Relaxed crystal structures

Ag2TiTeO6 (R3), relaxed in HSE06:
{"group": "R3", "cell": {"a": 5.237, "c": 16.851}, "sites": [["Ag", "3a", 0, 0, 0], ["Ag", "3a", 0, 0, 0.2781], ["Ti", "3a", 0, 0, 0.4772], ["Te", "3a", 0, 0, 0.7992], ["O", "9b", 0.0013, 0.3929, 0.0724], ["O", "9b", 0.0612, 0.7152, 0.5338]]}

Sr2MgTeO6 (C2/m), relaxed in HSE06:
{"group": "C2/m", "cell": {"a": 9.686, "b": 5.591, "c": 5.628, "beta": 125.42}, "sites": [["Sr", "4i", 0.2499, 0, 0.7476], ["Mg", "2a", 0, 0, 0], ["Te", "2d", 0, 0.5, 0.5], ["O", "4i", 0.2605, 0, 0.2112], ["O", "8j", 0.0258, 0.2593, 0.2872]]}

Na2SiTeO6 (R3), relaxed in HSE06:
{"group": "R3", "cell": {"a": 4.973, "c": 15.988}, "sites": [["Na", "3a", 0, 0, 0], ["Na", "3a", 0, 0, 0.2818], ["Si", "3a", 0, 0, 0.4771], ["Te", "3a", 0, 0, 0.8034], ["O", "9b", 0.0116, 0.617, 0.2055], ["O", "9b", 0.0228, 0.3955, 0.075]]}

Pb2MgTeO6 (Fm-3m), relaxed in HSE06:
{"group": "Fm-3m", "cell": {"a": 7.976}, "sites": [["Pb", "8c", 0.25, 0.25, 0.25], ["Mg", "4a", 0, 0, 0], ["Te", "4b", 0.5, 0.5, 0.5], ["O", "24e", 0.2603, 0, 0]]}

Na2TiTeO6 (R3), relaxed in HSE06:
{"group": "R3", "cell": {"a": 5.213, "c": 15.852}, "sites": [["Na", "3a", 0, 0, 0], ["Na", "3a", 0, 0, 0.2789], ["Ti", "3a", 0, 0, 0.48], ["Te", "3a", 0, 0, 0.7972], ["O", "9b", 0.0035, 0.3935, 0.0678], ["O", "9b", 0.0612, 0.7123, 0.538]]}

Sr2PbTeO6 (C2/m), relaxed in HSE06:
{"group": "C2/m", "cell": {"a": 10.198, "b": 5.941, "c": 6.024, "beta": 123.35}, "sites": [["Sr", "4i", 0.2441, 0, 0.7241], ["Pb", "2a", 0, 0, 0], ["Te", "2d", 0, 0.5, 0.5], ["O", "4i", 0.2911, 0, 0.1784], ["O", "8j", 0.0659, 0.2723, 0.353]]}

K2GeTeO6 (R3), relaxed in HSE06:
{"group": "R3", "cell": {"a": 5.183, "c": 18.439}, "sites": [["K", "3a", 0, 0, 0], ["K", "3a", 0, 0, 0.2822], ["Ge", "3a", 0, 0, 0.4759], ["Te", "3a", 0, 0, 0.8055], ["O", "9b", 0.0054, 0.4004, 0.0813], ["O", "9b", 0.0646, 0.7305, 0.5329]]}
